Relaxed structures from a DFT study of the gas-phase ligand exchange MoF5 + AlH3 → MoHF4 + AlH2F

They can include metastable forms and fragments. Learned potentials proposed many of the starting structures.

A free molecule (4 F, 1 H and 1 Mo atoms, doublet), relaxed in ωB97X-D3(BJ):
6
pbc="F F F"
Mo -0.073 0.003 -0.01
F -0.603 -1.084 -1.339
F -0.834 1.156 1.141
F -0.263 -1.389 1.229
F 0.212 1.39 -1.237
H 1.562 -0.076 0.215

The products' complex (1 Al, 5 F, 3 H and 1 Mo atoms, doublet), relaxed in ωB97X-D3(BJ):
10
pbc="F F F"
Mo 0.711 -0.928 0.333
F -1.244 2.348 0.473
F 2.388 -0.455 0.913
F 0.463 -2.492 1.24
F 0.844 0.937 -0.754
F 0.115 -1.464 -1.354
Al -0.877 1.224 -0.678
H -0.925 -0.32 0.299
H -1.699 1.036 -1.987
H 0.223 0.115 1.515
